Relaxed structures from a DFT study of an adlayer of SiH on Co(0001)

They can include metastable forms and reference structures, such as a clean host or a free molecule. Learned potentials proposed many of the starting structures, and made any amorphous part.

A slab (Co64H12Si12, net moment 96.1 μB), relaxed in rev-vdW-DF2 with the first 32 atoms held:
88
Lattice="9.913 0 0 -4.9565 8.5849 0 0 0 22.5" pbc="T T F"
Co 0 1.431 6
Co 2.478 1.431 6
Co 4.957 1.431 6
Co 7.435 1.431 6
Co -1.239 3.577 6
Co 1.239 3.577 6
Co 3.717 3.577 6
Co 6.196 3.577 6
Co -2.478 5.723 6
Co 0 5.723 6
Co 2.478 5.723 6
Co 4.957 5.723 6
Co -3.717 7.87 6
Co -1.239 7.87 6
Co 1.239 7.87 6
Co 3.717 7.87 6
Co 1.239 0.715 8.001
Co 3.717 0.715 8.001
Co 6.196 0.715 8.001
Co 8.674 0.715 8.001
Co 0 2.862 8.001
Co 2.478 2.862 8.001
Co 4.957 2.862 8.001
Co 7.435 2.862 8.001
Co -1.239 5.008 8.001
Co 1.239 5.008 8.001
Co 3.717 5.008 8.001
Co 6.196 5.008 8.001
Co -2.478 7.154 8.001
Co 0 7.154 8.001
Co 2.478 7.154 8.001
Co 4.957 7.154 8.001
Co 2.498 1.418 10.004
Co 7.414 1.42 10.003
Co -0.001 1.464 9.998
Co -1.218 3.591 10.046
Co 1.216 3.591 10.047
Co 3.738 3.566 10.002
Co 6.174 3.566 10.005
Co -2.451 5.708 9.997
Co -0.002 5.698 10.045
Co 2.449 5.709 9.998
Co 4.957 5.74 9.992
Co -3.733 7.863 9.991
Co -1.24 7.894 10.004
Co 1.239 7.894 10.004
Co 3.729 7.862 9.992
Co 4.956 1.431 10.114
Co 1.236 0.699 11.906
Co 8.681 0.699 11.904
Co 2.49 2.855 11.886
Co 7.427 2.855 11.888
Co 3.731 5.02 11.901
Co 6.184 5.02 11.908
Co -2.496 7.159 11.902
Co 0.001 7.166 11.888
Co 2.496 7.157 11.908
Co 4.958 7.154 12.016
Co 3.686 0.693 12.232
Co 6.233 0.695 12.227
Co -0.001 2.824 12.214
Co 4.96 2.901 12.231
Co -1.273 5.028 12.21
Co 1.272 5.028 12.214
Si -0.001 1.126 13.754
Si 3.54 2.248 13.836
Si 6.376 2.247 13.835
Si -1.415 3.48 13.821
Si 1.415 3.476 13.822
Si 4.954 4.622 13.76
Si -2.743 5.88 13.753
Si 0 5.924 13.822
Si 2.747 5.874 13.753
Si -2.763 8.418 13.76
Si 0.006 8.38 13.836
Si 2.769 8.42 13.759
H 4.964 0.001 15.324
H 0.005 1.231 15.254
H 3.72 2.143 15.324
H 6.196 2.147 15.324
H -1.229 3.587 15.308
H 1.224 3.58 15.309
H 4.965 4.517 15.26
H 0.001 5.711 15.309
H -2.664 5.822 15.254
H 2.647 5.831 15.253
H -2.673 8.48 15.26
H 2.68 8.46 15.26

A slab (Co64H13Si13, net moment 93.6 μB), relaxed in rev-vdW-DF2 with the first 32 atoms held:
90
Lattice="9.913 0 0 -4.9565 8.5849 0 0 0 22.5" pbc="T T F"
Co 0 1.431 6
Co 2.478 1.431 6
Co 4.957 1.431 6
Co 7.435 1.431 6
Co -1.239 3.577 6
Co 1.239 3.577 6
Co 3.717 3.577 6
Co 6.196 3.577 6
Co -2.478 5.723 6
Co 0 5.723 6
Co 2.478 5.723 6
Co 4.957 5.723 6
Co -3.717 7.87 6
Co -1.239 7.87 6
Co 1.239 7.87 6
Co 3.717 7.87 6
Co 1.239 0.715 8.001
Co 3.717 0.715 8.001
Co 6.196 0.715 8.001
Co 8.674 0.715 8.001
Co 0 2.862 8.001
Co 2.478 2.862 8.001
Co 4.957 2.862 8.001
Co 7.435 2.862 8.001
Co -1.239 5.008 8.001
Co 1.239 5.008 8.001
Co 3.717 5.008 8.001
Co 6.196 5.008 8.001
Co -2.478 7.154 8.001
Co 0 7.154 8.001
Co 2.478 7.154 8.001
Co 4.957 7.154 8.001
Co -0.008 1.43 9.994
Co 2.499 1.443 10.025
Co 4.937 1.442 10.029
Co 7.447 1.431 9.994
Co -1.237 3.565 10.001
Co 1.255 3.568 10.024
Co 3.718 3.553 10.025
Co 6.182 3.57 10.028
Co -2.49 5.73 10.006
Co 0.012 5.728 10.001
Co 2.475 5.731 9.994
Co 4.964 5.729 9.994
Co -3.718 7.86 9.994
Co -1.24 7.885 10.028
Co 1.245 7.859 9.994
Co 3.718 7.869 10.063
Co 1.229 0.705 11.886
Co 6.216 0.704 11.887
Co -1.235 5.005 11.867
Co 3.722 5.022 11.886
Co -0.02 2.854 11.977
Co 7.46 2.855 11.971
Co 1.236 5.028 11.977
Co 6.205 5.029 11.989
Co -2.492 7.136 11.989
Co 0.019 7.136 11.972
Co 8.679 0.752 12.085
Co 2.45 7.132 12.084
Co 4.991 7.135 12.062
Co 3.721 0.669 12.161
Co 2.44 2.884 12.154
Co 4.998 2.881 12.161
Si 0.123 0.051 13.714
Si 7.326 0.062 13.723
Si 2.311 1.339 13.742
Si 5.129 1.33 13.75
Si 3.715 3.767 13.742
Si 3.736 6.307 13.714
Si 0.986 3.723 13.814
Si 6.44 3.702 13.815
Si -1.225 7.595 13.816
Si -1.238 2.741 13.92
Si -3.154 6.113 13.937
Si 0.724 6.14 13.92
Si -1.218 4.995 14.938
H 0.067 0.014 15.213
H 7.394 0.023 15.221
H 2.409 1.401 15.238
H 5.008 1.401 15.244
H 8.686 1.972 15.215
H 3.709 3.653 15.238
H 3.739 6.373 15.213
H 1.397 6.513 15.215
H 6.072 6.512 15.216
H 1.303 3.542 15.277
H 6.128 3.539 15.281
H -1.242 7.948 15.282
H -1.205 4.988 16.446

A slab (Co64H13Si13, net moment 96.3 μB), relaxed in rev-vdW-DF2 with the first 32 atoms held:
90
Lattice="9.913 0 0 -4.9565 8.5849 0 0 0 22.5" pbc="T T F"
Co 0 1.431 6
Co 2.478 1.431 6
Co 4.957 1.431 6
Co 7.435 1.431 6
Co -1.239 3.577 6
Co 1.239 3.577 6
Co 3.717 3.577 6
Co 6.196 3.577 6
Co -2.478 5.723 6
Co 0 5.723 6
Co 2.478 5.723 6
Co 4.957 5.723 6
Co -3.717 7.87 6
Co -1.239 7.87 6
Co 1.239 7.87 6
Co 3.717 7.87 6
Co 1.239 0.715 8.001
Co 3.717 0.715 8.001
Co 6.196 0.715 8.001
Co 8.674 0.715 8.001
Co 0 2.862 8.001
Co 2.478 2.862 8.001
Co 4.957 2.862 8.001
Co 7.435 2.862 8.001
Co -1.239 5.008 8.001
Co 1.239 5.008 8.001
Co 3.717 5.008 8.001
Co 6.196 5.008 8.001
Co -2.478 7.154 8.001
Co 0 7.154 8.001
Co 2.478 7.154 8.001
Co 4.957 7.154 8.001
Co 0.022 1.443 10.03
Co 4.931 1.443 10.031
Co 7.435 1.448 9.964
Co -1.229 3.571 10.04
Co 1.24 3.551 10.03
Co 3.714 3.552 10.029
Co 6.183 3.574 10.044
Co -2.482 5.736 10.044
Co -0.014 5.714 9.964
Co 2.477 5.742 9.983
Co 4.971 5.715 9.966
Co -3.697 7.885 10.029
Co -1.262 7.885 10.032
Co 1.255 7.86 9.981
Co 3.701 7.861 9.983
Co 2.478 1.431 10.093
Co 6.231 0.703 11.871
Co 8.643 0.703 11.877
Co 1.235 5.041 11.876
Co 3.725 5.04 11.874
Co 0.029 7.129 11.872
Co 4.933 7.131 11.874
Co 7.437 2.83 11.961
Co -1.21 5.021 11.961
Co 6.17 5.023 11.979
Co 1.199 0.69 12.137
Co 3.763 0.689 12.147
Co 2.481 2.909 12.137
Co -0.035 2.882 12.207
Co 4.991 2.88 12.205
Co -2.477 7.115 12.205
Co 2.482 7.152 12.199
Si 7.436 0.173 13.767
Si -0.25 1.303 13.791
Si 5.218 1.3 13.795
Si 2.477 1.431 13.781
Si 1.226 3.858 13.791
Si 3.734 3.861 13.792
Si 3.873 6.349 13.767
Si 1.091 6.351 13.767
Si -3.955 7.714 13.792
Si -0.996 7.708 13.795
Si -1.297 3.611 13.904
Si 6.259 3.601 13.901
Si -2.469 5.657 13.901
H 7.444 0.059 15.27
H -0.063 1.413 15.278
H 2.484 1.427 15.274
H 5.014 1.411 15.279
H 1.224 3.64 15.277
H 3.738 3.637 15.277
H 1.193 6.4 15.27
H 3.778 6.404 15.271
H -3.76 7.822 15.277
H -1.194 7.829 15.279
H -1.091 3.494 15.395
H 6.043 3.512 15.392
H -2.503 5.889 15.392

A slab (Co64H13Si13, net moment 96.4 μB), relaxed in rev-vdW-DF2 with the first 32 atoms held:
90
Lattice="9.913 0 0 -4.9565 8.5849 0 0 0 22.5" pbc="T T F"
Co 0 1.431 6
Co 2.478 1.431 6
Co 4.957 1.431 6
Co 7.435 1.431 6
Co -1.239 3.577 6
Co 1.239 3.577 6
Co 3.717 3.577 6
Co 6.196 3.577 6
Co -2.478 5.723 6
Co 0 5.723 6
Co 2.478 5.723 6
Co 4.957 5.723 6
Co -3.717 7.87 6
Co -1.239 7.87 6
Co 1.239 7.87 6
Co 3.717 7.87 6
Co 1.239 0.715 8.001
Co 3.717 0.715 8.001
Co 6.196 0.715 8.001
Co 8.674 0.715 8.001
Co 0 2.862 8.001
Co 2.478 2.862 8.001
Co 4.957 2.862 8.001
Co 7.435 2.862 8.001
Co -1.239 5.008 8.001
Co 1.239 5.008 8.001
Co 3.717 5.008 8.001
Co 6.196 5.008 8.001
Co -2.478 7.154 8.001
Co 0 7.154 8.001
Co 2.478 7.154 8.001
Co 4.957 7.154 8.001
Co 2.455 1.419 9.989
Co 7.456 1.418 9.987
Co 4.955 1.455 9.971
Co -1.22 3.575 10.008
Co 1.217 3.576 10.012
Co 3.735 3.567 9.969
Co 6.174 3.566 9.971
Co -2.473 5.743 10.01
Co 0 5.723 10.036
Co 2.468 5.743 10.012
Co 4.955 5.749 9.989
Co -1.253 7.855 10.011
Co 1.251 7.854 10.007
Co -0.003 1.433 10.091
Co -3.717 7.87 10.089
Co 3.714 7.871 10.09
Co 3.741 0.721 11.88
Co 6.177 0.72 11.871
Co 2.494 2.876 11.874
Co 7.421 2.876 11.872
Co 3.713 4.987 11.875
Co 6.202 4.985 11.879
Co -1.253 5 11.961
Co 1.254 4.998 11.975
Co 0.003 7.17 11.96
Co 1.283 0.74 12.149
Co 4.958 7.103 12.148
Co 8.63 0.74 12.161
Co 0.002 2.906 12.228
Co 4.956 2.862 12.182
Co -2.433 7.13 12.227
Co 2.442 7.128 12.227
Si 2.738 0.131 13.804
Si 7.165 0.129 13.808
Si 4.961 1.268 13.759
Si 1.487 2.307 13.806
Si 8.425 2.31 13.808
Si 3.573 3.66 13.76
Si 6.339 3.656 13.758
Si 3.706 6.144 13.806
Si 6.217 6.148 13.802
Si -4.952 8.581 13.793
Si -0.009 4.366 13.933
Si -1.169 6.403 13.936
Si 1.175 6.404 13.933
H 2.556 0.027 15.291
H 7.364 0.024 15.293
H 9.909 0.002 15.287
H 4.938 1.396 15.262
H 1.295 2.198 15.292
H 8.619 2.19 15.293
H 3.683 3.597 15.263
H 6.22 3.61 15.261
H 3.705 6.367 15.292
H 6.215 6.352 15.29
H 0.019 4.103 15.419
H -1.399 6.543 15.422
H 1.424 6.498 15.419

A slab (Co64H14Si14, net moment 95.1 μB), relaxed in rev-vdW-DF2 with the first 32 atoms held:
92
Lattice="9.913 0 0 -4.9565 8.5849 0 0 0 22.5" pbc="T T F"
Co 0 1.431 6
Co 2.478 1.431 6
Co 4.957 1.431 6
Co 7.435 1.431 6
Co -1.239 3.577 6
Co 1.239 3.577 6
Co 3.717 3.577 6
Co 6.196 3.577 6
Co -2.478 5.723 6
Co 0 5.723 6
Co 2.478 5.723 6
Co 4.957 5.723 6
Co -3.717 7.87 6
Co -1.239 7.87 6
Co 1.239 7.87 6
Co 3.717 7.87 6
Co 1.239 0.715 8.001
Co 3.717 0.715 8.001
Co 6.196 0.715 8.001
Co 8.674 0.715 8.001
Co 0 2.862 8.001
Co 2.478 2.862 8.001
Co 4.957 2.862 8.001
Co 7.435 2.862 8.001
Co -1.239 5.008 8.001
Co 1.239 5.008 8.001
Co 3.717 5.008 8.001
Co 6.196 5.008 8.001
Co -2.478 7.154 8.001
Co 0 7.154 8.001
Co 2.478 7.154 8.001
Co 4.957 7.154 8.001
Co 4.941 1.422 9.942
Co 7.448 1.423 9.942
Co 6.196 3.595 9.942
Co 0.013 1.437 10.03
Co 2.463 1.437 10.033
Co -1.217 3.591 10.001
Co 3.694 3.591 10.005
Co -2.468 5.731 10.029
Co 4.943 5.733 10.033
Co 1.238 7.844 10.002
Co -1.241 7.856 10.029
Co 3.719 7.855 10.03
Co 1.239 3.572 10.054
Co -0.006 5.727 10.053
Co 2.483 5.726 10.054
Co -3.721 7.871 10.052
Co 6.197 0.756 11.845
Co 4.996 2.839 11.843
Co 7.4 2.84 11.844
Co 3.759 0.738 11.928
Co 8.635 0.738 11.924
Co 6.197 4.96 11.928
Co 1.239 5.008 12.033
Co 1.239 0.72 12.089
Co -0.039 2.841 12.111
Co 2.519 2.839 12.123
Co -1.279 4.987 12.117
Co 3.757 4.984 12.123
Co -2.474 7.152 12.063
Co -0.002 7.199 12.118
Co 2.477 7.199 12.111
Co 4.952 7.152 12.09
Si 6.198 2.145 13.656
Si -1.547 3.402 13.745
Si 4.032 3.396 13.747
Si 1.237 8.223 13.746
Si -0.112 1.407 13.842
Si 2.586 1.402 13.849
Si 1.233 3.57 13.785
Si 5.036 5.644 13.849
Si -2.554 5.653 13.845
Si -0.008 5.728 13.79
Si 2.482 5.733 13.785
Si -1.216 7.97 13.846
Si 3.682 7.979 13.842
Si -3.712 7.867 13.873
H 6.202 2.142 15.166
H -1.417 3.48 15.24
H 3.896 3.474 15.242
H 1.234 8.073 15.241
H 0.023 1.55 15.334
H 2.456 1.55 15.342
H 1.25 3.574 15.282
H -2.365 5.67 15.339
H -0.001 5.723 15.286
H 2.487 5.716 15.282
H 4.843 5.683 15.341
H -1.136 7.798 15.34
H 3.626 7.791 15.335
H -3.734 7.878 15.379

A slab (Co64H14Si14, net moment 95 μB), relaxed in rev-vdW-DF2 with the first 32 atoms held:
92
Lattice="9.913 0 0 -4.9565 8.5849 0 0 0 22.5" pbc="T T F"
Co 0 1.431 6
Co 2.478 1.431 6
Co 4.957 1.431 6
Co 7.435 1.431 6
Co -1.239 3.577 6
Co 1.239 3.577 6
Co 3.717 3.577 6
Co 6.196 3.577 6
Co -2.478 5.723 6
Co 0 5.723 6
Co 2.478 5.723 6
Co 4.957 5.723 6
Co -3.717 7.87 6
Co -1.239 7.87 6
Co 1.239 7.87 6
Co 3.717 7.87 6
Co 1.239 0.715 8.001
Co 3.717 0.715 8.001
Co 6.196 0.715 8.001
Co 8.674 0.715 8.001
Co 0 2.862 8.001
Co 2.478 2.862 8.001
Co 4.957 2.862 8.001
Co 7.435 2.862 8.001
Co -1.239 5.008 8.001
Co 1.239 5.008 8.001
Co 3.717 5.008 8.001
Co 6.196 5.008 8.001
Co -2.478 7.154 8.001
Co 0 7.154 8.001
Co 2.478 7.154 8.001
Co 4.957 7.154 8.001
Co 2.477 5.724 9.908
Co 2.481 1.419 10.036
Co 7.433 1.422 10.047
Co -1.232 3.583 10.047
Co 1.224 3.558 9.979
Co 3.731 3.558 9.978
Co 6.186 3.583 10.05
Co -0.025 5.722 9.976
Co 4.98 5.721 9.978
Co -3.706 7.873 10.037
Co -1.256 7.879 10.038
Co 1.228 7.892 9.976
Co 3.726 7.892 9.979
Co -0.012 1.438 10.059
Co 4.959 1.435 10.064
Co -2.481 5.72 10.064
Co 1.268 5.027 11.843
Co 3.686 5.026 11.841
Co 2.476 7.119 11.843
Co 2.478 2.895 11.92
Co 0.024 7.14 11.908
Co 4.928 7.138 11.92
Co 7.437 2.861 12.02
Co 1.235 0.718 12.054
Co 3.721 0.716 12.114
Co 6.195 0.664 12.134
Co -1.195 5.034 12.134
Co 6.152 5.034 12.15
Co -2.477 7.151 12.114
Co 8.679 0.662 12.151
Co 0.049 2.884 12.151
Co 4.912 2.886 12.15
Si 2.479 5.723 13.66
Si -1.236 2.145 13.806
Si 6.198 2.14 13.795
Si -2.472 4.293 13.795
Si 0.323 4.479 13.763
Si 4.629 4.482 13.762
Si 2.478 8.212 13.763
Si 2.462 0.009 13.916
Si 1.323 2.208 13.88
Si 3.627 2.221 13.879
Si -1.122 6.471 13.872
Si 6.086 6.479 13.879
Si 0.031 8.468 13.872
Si 4.945 8.482 13.88
H 2.477 5.725 15.171
H 8.672 2.147 15.303
H 6.184 2.154 15.292
H 7.421 4.299 15.292
H 0.182 4.392 15.256
H 4.772 4.399 15.255
H 2.483 8.378 15.256
H 5.063 0.113 15.359
H 9.767 0.094 15.369
H 1.085 2.225 15.369
H 3.871 2.194 15.366
H -1.284 6.29 15.358
H 6.231 6.282 15.366
H -2.436 8.56 15.423

A slab (Co64H16Si16, net moment 93.9 μB), relaxed in rev-vdW-DF2 with the first 32 atoms held:
96
Lattice="9.913 0 0 -4.9565 8.5849 0 0 0 22.5" pbc="T T F"
Co 0 1.431 6
Co 2.478 1.431 6
Co 4.957 1.431 6
Co 7.435 1.431 6
Co -1.239 3.577 6
Co 1.239 3.577 6
Co 3.717 3.577 6
Co 6.196 3.577 6
Co -2.478 5.723 6
Co 0 5.723 6
Co 2.478 5.723 6
Co 4.957 5.723 6
Co -3.717 7.87 6
Co -1.239 7.87 6
Co 1.239 7.87 6
Co 3.717 7.87 6
Co 1.239 0.715 8.001
Co 3.717 0.715 8.001
Co 6.196 0.715 8.001
Co 8.674 0.715 8.001
Co 0 2.862 8.001
Co 2.478 2.862 8.001
Co 4.957 2.862 8.001
Co 7.435 2.862 8.001
Co -1.239 5.008 8.001
Co 1.239 5.008 8.001
Co 3.717 5.008 8.001
Co 6.196 5.008 8.001
Co -2.478 7.154 8.001
Co 0 7.154 8.001
Co 2.478 7.154 8.001
Co 4.957 7.154 8.001
Co 0.001 1.431 10.009
Co 2.479 1.43 10.009
Co 4.957 1.43 10.008
Co 7.435 1.43 10.008
Co -1.238 3.577 10.009
Co 1.24 3.577 10.009
Co 3.718 3.576 10.009
Co 6.196 3.576 10.008
Co -2.478 5.723 10.008
Co 0.001 5.723 10.009
Co 2.479 5.723 10.009
Co 4.957 5.723 10.008
Co -3.717 7.869 10.009
Co -1.238 7.869 10.008
Co 1.24 7.869 10.008
Co 3.718 7.869 10.009
Co 1.24 0.715 12.012
Co 3.718 0.715 12.011
Co 6.197 0.715 12.012
Co 8.674 0.715 12.01
Co 0.001 2.861 12.012
Co 2.479 2.861 12.012
Co 4.957 2.861 12.011
Co 7.435 2.861 12.012
Co -1.238 5.007 12.012
Co 1.24 5.007 12.011
Co 3.718 5.007 12.012
Co 6.197 5.007 12.011
Co -2.477 7.154 12.011
Co 0.001 7.154 12.011
Co 2.478 7.154 12.013
Co 4.957 7.154 12.011
Si 0.002 1.429 13.819
Si 2.482 1.429 13.818
Si 4.959 1.428 13.818
Si 7.438 1.43 13.818
Si -1.236 3.575 13.818
Si 1.242 3.576 13.818
Si 3.72 3.575 13.819
Si 6.198 3.576 13.818
Si -2.476 5.721 13.818
Si 0.003 5.722 13.818
Si 2.481 5.721 13.818
Si 4.96 5.721 13.818
Si -3.714 7.868 13.818
Si -1.236 7.868 13.818
Si 1.242 7.869 13.818
Si 3.72 7.868 13.817
H 0.008 1.428 15.324
H 2.484 1.428 15.323
H 4.964 1.427 15.324
H 7.44 1.428 15.324
H -1.233 3.576 15.323
H 1.245 3.575 15.324
H 3.723 3.574 15.324
H 6.202 3.573 15.323
H -2.472 5.719 15.323
H 0.005 5.721 15.323
H 2.485 5.721 15.323
H 4.962 5.72 15.323
H -3.711 7.866 15.324
H -1.234 7.865 15.323
H 1.246 7.866 15.324
H 3.723 7.866 15.323

A slab (Co64H16Si16, net moment 93.5 μB), relaxed in rev-vdW-DF2 with the first 32 atoms held:
96
Lattice="9.913 0 0 -4.9565 8.5849 0 0 0 22.5" pbc="T T F"
Co 0 1.431 6
Co 2.478 1.431 6
Co 4.957 1.431 6
Co 7.435 1.431 6
Co -1.239 3.577 6
Co 1.239 3.577 6
Co 3.717 3.577 6
Co 6.196 3.577 6
Co -2.478 5.723 6
Co 0 5.723 6
Co 2.478 5.723 6
Co 4.957 5.723 6
Co -3.717 7.87 6
Co -1.239 7.87 6
Co 1.239 7.87 6
Co 3.717 7.87 6
Co 1.239 0.715 8.001
Co 3.717 0.715 8.001
Co 6.196 0.715 8.001
Co 8.674 0.715 8.001
Co 0 2.862 8.001
Co 2.478 2.862 8.001
Co 4.957 2.862 8.001
Co 7.435 2.862 8.001
Co -1.239 5.008 8.001
Co 1.239 5.008 8.001
Co 3.717 5.008 8.001
Co 6.196 5.008 8.001
Co -2.478 7.154 8.001
Co 0 7.154 8.001
Co 2.478 7.154 8.001
Co 4.957 7.154 8.001
Co 0 1.43 10.007
Co 2.479 1.43 10.007
Co 4.957 1.43 10.007
Co 7.435 1.43 10.007
Co -1.239 3.576 10.007
Co 1.239 3.576 10.007
Co 3.718 3.576 10.007
Co 6.196 3.576 10.007
Co -2.478 5.722 10.007
Co 0 5.722 10.007
Co 2.479 5.722 10.007
Co 4.957 5.722 10.007
Co -3.717 7.868 10.007
Co -1.239 7.868 10.007
Co 1.24 7.868 10.007
Co 3.718 7.868 10.007
Co 1.24 0.714 12.023
Co 3.718 0.714 12.022
Co 6.197 0.714 12.022
Co 8.675 0.715 12.021
Co 0 2.861 12.021
Co 2.479 2.86 12.023
Co 4.958 2.861 12.022
Co 7.436 2.86 12.02
Co -1.238 5.006 12.022
Co 1.24 5.006 12.021
Co 3.719 5.007 12.022
Co 6.197 5.007 12.022
Co -2.477 7.152 12.021
Co 0.001 7.152 12.021
Co 2.479 7.153 12.023
Co 4.957 7.153 12.021
Si 1.237 2.144 13.839
Si 3.717 2.144 13.838
Si 6.195 2.144 13.84
Si 8.672 2.144 13.84
Si -0.001 4.29 13.84
Si 2.477 4.29 13.839
Si 4.956 4.29 13.84
Si 7.433 4.29 13.84
Si -1.24 6.436 13.84
Si 1.238 6.436 13.839
Si 3.717 6.437 13.84
Si 6.194 6.436 13.84
Si -2.48 8.582 13.838
Si -0.002 8.582 13.838
Si 2.477 8.583 13.84
Si 4.955 8.582 13.839
H 1.236 2.141 15.345
H 3.713 2.142 15.344
H 6.191 2.142 15.346
H 8.67 2.142 15.346
H -0.004 4.288 15.347
H 2.475 4.288 15.346
H 4.952 4.288 15.346
H 7.431 4.289 15.346
H -1.244 6.435 15.346
H 1.236 6.436 15.346
H 3.713 6.435 15.346
H 6.193 6.435 15.346
H -2.482 8.583 15.344
H -0.003 8.582 15.345
H 2.474 8.58 15.346
H 4.954 8.582 15.345
